Relaxed crystal structures

BaGeO3 (P212121), relaxed in r2SCAN:
{"group": "P2_12_12_1", "cell": {"a": 4.625, "b": 5.735, "c": 12.875}, "sites": [["Ba", "4a", 0.2237, 0.1828, 0.3606], ["Ge", "4a", 0.1742, 0.8074, 0.5762], ["O", "4a", 0.2099, 0.2865, 0.9492], ["O", "4a", 0.2368, 0.1026, 0.5884], ["O", "4a", 0.2443, 0.6156, 0.6757]]}

Ba2CaMoO6 (I4/m), relaxed in r2SCAN:
{"group": "I4/m", "cell": {"a": 5.918, "c": 8.429}, "sites": [["Ba", "4d", 0, 0.5, 0.25], ["Ca", "2a", 0, 0, 0], ["Mo", "2b", 0, 0, 0.5], ["O", "4e", 0, 0, 0.2717], ["O", "8h", 0.2439, 0.3003, 0]]}

Ba2ZnGe2O7 (P-421m), relaxed in r2SCAN:
{"group": "P-42_1m", "cell": {"a": 8.364, "c": 5.574}, "sites": [["Ba", "4e", 0.1652, 0.6652, 0.4924], ["Zn", "2a", 0, 0, 0], ["Ge", "4e", 0.3587, 0.8587, 0.0387], ["O", "2c", 0, 0.5, 0.8421], ["O", "4e", 0.3614, 0.8614, 0.7295], ["O", "8f", 0.0798, 0.183, 0.8134]]}

BaTi(BO3)2 (R-3), relaxed in r2SCAN:
{"group": "R-3", "cell": {"a": 5.039, "c": 16.417}, "sites": [["Ba", "3a", 0, 0, 0], ["Ti", "3b", 0, 0, 0.5], ["B", "6c", 0, 0, 0.2339], ["O", "18f", 0.4671, 0.4432, 0.0965]]}

BaBe2Si2O7 (Pmn21), relaxed in r2SCAN:
{"group": "Pmn2_1", "cell": {"a": 11.648, "b": 4.918, "c": 4.675}, "sites": [["Ba", "2a", 0, 0.2027, 0], ["Be", "4b", 0.2491, 0.8308, 0.007], ["Si", "4b", 0.1285, 0.675, 0.5209], ["O", "2a", 0, 0.7751, 0.4093], ["O", "4b", 0.133, 0.7302, 0.8603], ["O", "4b", 0.1394, 0.3553, 0.4522], ["O", "4b", 0.2231, 0.8663, 0.3579]]}

CaTi(BO3)2 (R-3), relaxed in r2SCAN:
{"group": "R-3", "cell": {"a": 4.816, "c": 15.603}, "sites": [["Ca", "3a", 0, 0, 0], ["Ti", "3b", 0, 0, 0.5], ["B", "6c", 0, 0, 0.2385], ["O", "18f", 0.4082, 0.3809, 0.0929]]}
